Relaxed structures from a DFT study of the aqueous oxidation of the Ge-Ge bond of Ge(GeH3)(OH)2-GeH3 (a cluster model of germanium) by Cl2; 3 further explicit waters, one-step oxidation

They can include metastable forms and fragments. Learned potentials proposed many of the starting structures.

The reactants' complex (2 Cl, 3 Ge, 14 H and 5 O atoms, singlet), relaxed in B3LYP-D4 in a continuum of water:
24
pbc="F F F"
O -0.397 0.495 0.844
Ge 0.393 0.285 -0.808
O -0.679 -0.941 -1.664
Ge 0.196 2.476 -1.87
Ge 2.496 -0.918 -0.484
Cl -2.813 0.711 0.823
Cl -4.892 0.91 0.829
O -1.116 -3.102 -0.04
O -0.146 -1.831 2.174
O -0.057 2.949 2.039
H -0.28 -0.321 1.408
H -1.494 -0.548 -2.017
H 1.194 3.439 -1.208
H -1.241 2.994 -1.691
H 0.523 2.327 -3.366
H 3.39 -0.729 -1.722
H 2.192 -2.412 -0.279
H 3.201 -0.348 0.759
H -0.983 -2.366 -0.688
H -0.577 -3.834 -0.376
H 0.791 -2.051 2.289
H -0.451 -2.389 1.413
H 0.89 3.145 2.005
H -0.14 2.057 1.628

The products' complex (2 Cl, 3 Ge, 14 H and 5 O atoms, singlet), relaxed in B3LYP-D4 in a continuum of water:
24
pbc="F F F"
O -0.792 0.227 -0.802
Ge 0.618 1.335 -0.61
O 1.205 1.035 1.062
Ge 2.259 1.264 -2.424
Ge -1.608 -0.329 -2.358
Cl 2.467 -1.74 1.123
Cl -0.292 3.333 -0.353
O -0.353 -2.861 1.638
O -0.695 0.931 2.99
O -1.755 -0.747 1.37
H -1.411 -0.36 0.487
H 1.65 0.143 1.122
H 1.57 1.844 -3.664
H 2.648 -0.207 -2.609
H 3.44 2.126 -1.963
H -2.427 -1.54 -1.902
H -2.473 0.842 -2.843
H -0.48 -0.68 -3.337
H -0.38 -3.236 2.533
H 0.585 -2.553 1.509
H -1.169 1.773 3.072
H 0.05 1.101 2.357
H -1.222 -1.62 1.516
H -1.431 -0.083 2.085
